Relaxed crystal structures

SrHF (P4/nmm), relaxed in r2SCAN:
{"group": "P4/nmm", "origin": 2, "cell": {"a": 4.117, "c": 5.819}, "sites": [["Sr", "2c", 0.25, 0.25, 0.2546], ["H", "2a", 0.75, 0.25, 0], ["F", "2b", 0.75, 0.25, 0.5]]}

SrHF (P42/mmc), relaxed in r2SCAN:
{"group": "P4_2/mmc", "cell": {"a": 4.108, "c": 11.611}, "sites": [["Sr", "2a", 0, 0, 0], ["Sr", "2f", 0.5, 0.5, 0.25], ["H", "4i", 0, 0.5, 0.1243], ["F", "4i", 0, 0.5, 0.3747]]}

CaHF (P42/mmc), relaxed in r2SCAN:
{"group": "P4_2/mmc", "cell": {"a": 3.835, "c": 10.843}, "sites": [["Ca", "2a", 0, 0, 0], ["Ca", "2f", 0.5, 0.5, 0.25], ["H", "4i", 0, 0.5, 0.1234], ["F", "4i", 0, 0.5, 0.3739]]}

BaHF (P42/mmc), relaxed in r2SCAN:
{"group": "P4_2/mmc", "cell": {"a": 4.412, "c": 12.467}, "sites": [["Ba", "2a", 0, 0, 0], ["Ba", "2f", 0.5, 0.5, 0.25], ["H", "4i", 0, 0.5, 0.1248], ["F", "4i", 0, 0.5, 0.3749]]}
